Relaxed structures: Al3Sc(111) on Al2O3(01−12) (corundum structure)

The metal film is strained to fit the substrate, and the learned potential PET-MAD placed it. DFT then relaxed the substrate's upper half and the film's two nearest planes, with the rest of the film rigid.

The substrate's slab alone (72 Al and 108 O atoms), relaxed in r2SCAN+rVV10:
180
Lattice="0 10.241 0 -14.2563 -5.1205 0 0 0 29.2849" pbc="T T F"
O -13.491 -3.668 5.5
O -12.646 -1.107 5.5
O -7.894 -1.107 5.5
O -3.142 -1.107 5.5
O -13.491 1.453 5.5
O -8.739 1.453 5.5
O -3.987 1.453 5.5
O -12.646 4.013 5.5
O -7.894 4.013 5.5
O -3.142 4.013 5.5
O -8.739 6.573 5.5
O -3.987 6.573 5.5
Al -14.122 -2.001 5.905
Al -9.37 -2.001 5.905
Al -12.015 0.559 5.905
Al -7.263 0.559 5.905
Al -2.511 0.559 5.905
Al -14.122 3.12 5.905
Al -9.37 3.12 5.905
Al -4.618 3.12 5.905
Al -12.015 5.68 5.905
Al -7.263 5.68 5.905
Al -2.511 5.68 5.905
Al -4.618 8.24 5.905
O -10.951 -3.086 6.42
O -10.434 -0.525 6.42
O -5.682 -0.525 6.42
O -10.951 2.035 6.42
O -6.199 2.035 6.42
O -1.447 2.035 6.42
O -10.434 4.595 6.42
O -5.682 4.595 6.42
O -0.93 4.595 6.42
O -6.199 7.155 6.42
O -1.447 7.155 6.42
O -0.93 9.716 6.42
Al -11.865 -1.644 7.186
Al -7.113 -1.644 7.186
Al -9.52 0.916 7.186
Al -4.768 0.916 7.186
Al -0.016 0.916 7.186
Al -11.865 3.477 7.186
Al -7.113 3.477 7.186
Al -2.361 3.477 7.186
Al -9.52 6.037 7.186
Al -4.768 6.037 7.186
Al -0.016 6.037 7.186
Al -2.361 8.597 7.186
O -13.524 -2.384 7.635
O -8.771 -2.384 7.635
O -12.614 0.176 7.635
O -7.862 0.176 7.635
O -3.11 0.176 7.635
O -13.524 2.736 7.635
O -8.771 2.736 7.635
O -4.019 2.736 7.635
O -12.614 5.297 7.635
O -7.862 5.297 7.635
O -3.11 5.297 7.635
O -4.019 7.857 7.635
O -11.143 -1.558 8.912
O -6.391 -1.558 8.912
O -10.242 1.002 8.912
O -5.49 1.002 8.912
O -0.738 1.002 8.912
O -11.143 3.562 8.912
O -6.391 3.562 8.912
O -1.639 3.562 8.912
O -10.242 6.123 8.912
O -5.49 6.122 8.912
O -0.738 6.122 8.912
O -1.639 8.683 8.912
Al -14.255 -2.33 9.304
Al -9.502 -2.33 9.304
Al -11.883 0.23 9.304
Al -7.13 0.23 9.304
Al -2.378 0.23 9.304
Al -14.255 2.791 9.304
Al -9.502 2.791 9.304
Al -4.75 2.791 9.304
Al -11.883 5.351 9.304
Al -7.13 5.351 9.304
Al -2.378 5.351 9.304
Al -4.75 7.911 9.304
O -12.8 -3.448 9.998
O -13.336 -0.888 9.998
O -8.584 -0.888 9.998
O -3.832 -0.888 9.998
O -12.8 1.672 9.998
O -8.048 1.672 9.998
O -3.296 1.672 9.998
O -13.336 4.233 9.998
O -8.584 4.233 9.998
O -3.832 4.233 9.998
O -8.048 6.793 9.998
O -3.296 6.793 9.998
Al -14.255 -4.566 10.691
Al -11.882 -2.006 10.691
Al -7.13 -2.006 10.691
Al -14.255 0.554 10.691
Al -9.502 0.554 10.691
Al -4.75 0.554 10.691
Al -11.882 3.115 10.691
Al -7.13 3.115 10.691
Al -2.378 3.115 10.691
Al -9.502 5.675 10.691
Al -4.75 5.675 10.691
Al -2.378 8.235 10.691
O -10.242 -2.778 11.082
O -11.143 -0.217 11.082
O -6.391 -0.217 11.082
O -1.639 -0.217 11.082
O -10.242 2.343 11.082
O -5.49 2.343 11.082
O -0.738 2.343 11.082
O -11.143 4.903 11.082
O -6.391 4.903 11.082
O -1.639 4.903 11.082
O -5.49 7.463 11.082
O -0.738 7.463 11.082
O -13.524 -4.512 12.359
O -12.613 -1.952 12.359
O -7.861 -1.952 12.359
O -13.524 0.608 12.359
O -8.772 0.609 12.359
O -4.02 0.609 12.359
O -12.613 3.169 12.359
O -7.861 3.169 12.359
O -3.109 3.169 12.359
O -8.772 5.729 12.359
O -4.02 5.729 12.359
O -3.109 8.289 12.359
Al -9.52 -2.692 12.808
Al -11.865 -0.132 12.808
Al -7.113 -0.132 12.808
Al -2.361 -0.132 12.808
Al -9.52 2.429 12.808
Al -4.768 2.429 12.808
Al -0.016 2.429 12.808
Al -11.865 4.989 12.808
Al -7.113 4.989 12.808
Al -2.361 4.989 12.808
Al -4.768 7.549 12.808
Al -0.016 7.549 12.808
O -10.951 -3.81 13.573
O -10.434 -1.25 13.573
O -5.682 -1.25 13.573
O -10.951 1.31 13.573
O -6.199 1.31 13.573
O -1.447 1.31 13.573
O -10.434 3.87 13.573
O -5.682 3.87 13.573
O -0.93 3.87 13.573
O -6.199 6.431 13.573
O -1.447 6.431 13.573
O -0.93 8.991 13.573
Al -14.122 -4.895 14.088
Al -12.015 -2.335 14.088
Al -7.263 -2.335 14.088
Al -14.122 0.226 14.088
Al -9.37 0.226 14.088
Al -4.618 0.226 14.088
Al -12.015 2.786 14.088
Al -7.263 2.786 14.088
Al -2.511 2.786 14.088
Al -9.37 5.346 14.088
Al -4.618 5.346 14.088
Al -2.511 7.906 14.088
O -13.491 -3.228 14.493
O -12.646 -0.667 14.493
O -7.894 -0.667 14.493
O -3.142 -0.667 14.493
O -13.491 1.893 14.493
O -8.739 1.893 14.493
O -3.987 1.893 14.493
O -12.646 4.453 14.493
O -7.894 4.453 14.493
O -3.142 4.453 14.493
O -8.739 7.013 14.493
O -3.987 7.013 14.493

The strained film alone (60 Al and 20 Sc atoms), relaxed in r2SCAN+rVV10:
80
Lattice="0 10.241 0 -14.2563 -5.1205 0 0 0 29.2849" pbc="T T F"
Al -8.788 -3.035 16.688
Al -13.082 -0.547 16.665
Al -10.198 -0.547 16.665
Al -7.379 -0.547 16.665
Al -4.496 -0.547 16.665
Al -1.677 -0.547 16.665
Al -11.64 2.086 16.688
Al -5.937 2.086 16.688
Al -0.234 2.086 16.688
Al -13.05 4.574 16.665
Al -10.23 4.573 16.665
Al -7.347 4.574 16.665
Al -4.528 4.573 16.665
Al -1.645 4.574 16.665
Al -3.086 7.206 16.688
Sc -11.64 -3.094 16.813
Sc -8.789 2.027 16.813
Sc -3.087 2.027 16.813
Sc -5.938 7.147 16.813
Sc -0.235 7.147 16.813
Al -13.091 -2.204 19.104
Al -10.19 -2.206 19.106
Al -7.388 -2.204 19.104
Sc -11.64 0.339 19.147
Al -8.789 0.292 19.104
Sc -5.938 0.339 19.147
Al -3.086 0.292 19.104
Sc -0.235 0.339 19.147
Al -13.041 2.915 19.106
Al -10.24 2.916 19.104
Al -7.339 2.915 19.106
Al -4.537 2.916 19.104
Al -1.636 2.915 19.106
Al -11.64 5.412 19.104
Al -5.937 5.412 19.104
Al -0.235 5.412 19.104
Sc -8.789 5.46 19.147
Sc -3.087 5.46 19.147
Al -4.488 8.035 19.106
Al -1.686 8.037 19.104
Al -13.066 -3.932 21.498
Al -11.641 -1.372 21.498
Sc -8.789 -1.372 21.498
Al -5.938 -1.372 21.498
Al -13.066 1.188 21.498
Al -10.215 1.188 21.498
Al -7.364 1.188 21.498
Al -4.513 1.188 21.498
Al -1.661 1.188 21.498
Sc -11.641 3.749 21.498
Al -8.789 3.749 21.498
Sc -5.938 3.749 21.498
Al -3.087 3.749 21.498
Sc -0.236 3.749 21.498
Al -10.215 6.309 21.498
Al -7.364 6.309 21.498
Al -4.513 6.309 21.498
Al -1.661 6.309 21.498
Sc -3.087 8.869 21.498
Al -0.236 8.869 21.498
Sc -11.641 -3.079 23.853
Al -8.79 -3.079 23.853
Al -13.066 -0.518 23.853
Al -10.215 -0.519 23.853
Al -7.364 -0.518 23.853
Al -4.513 -0.518 23.853
Al -1.661 -0.518 23.853
Al -11.641 2.042 23.853
Sc -8.789 2.042 23.853
Al -5.938 2.042 23.853
Sc -3.087 2.042 23.853
Al -0.236 2.042 23.853
Al -13.066 4.602 23.853
Al -10.215 4.602 23.853
Al -7.364 4.602 23.853
Al -4.513 4.602 23.853
Al -1.661 4.602 23.853
Sc -5.938 7.162 23.853
Al -3.087 7.162 23.853
Sc -0.236 7.162 23.853
